Relaxed crystal structures

NbPd3 (I4/mmm), relaxed in PBEsol:
{"group": "I4/mmm", "cell": {"a": 3.877, "c": 7.965}, "sites": [["Nb", "2a", 0, 0, 0], ["Pd", "2b", 0, 0, 0.5], ["Pd", "4d", 0, 0.5, 0.25]]}
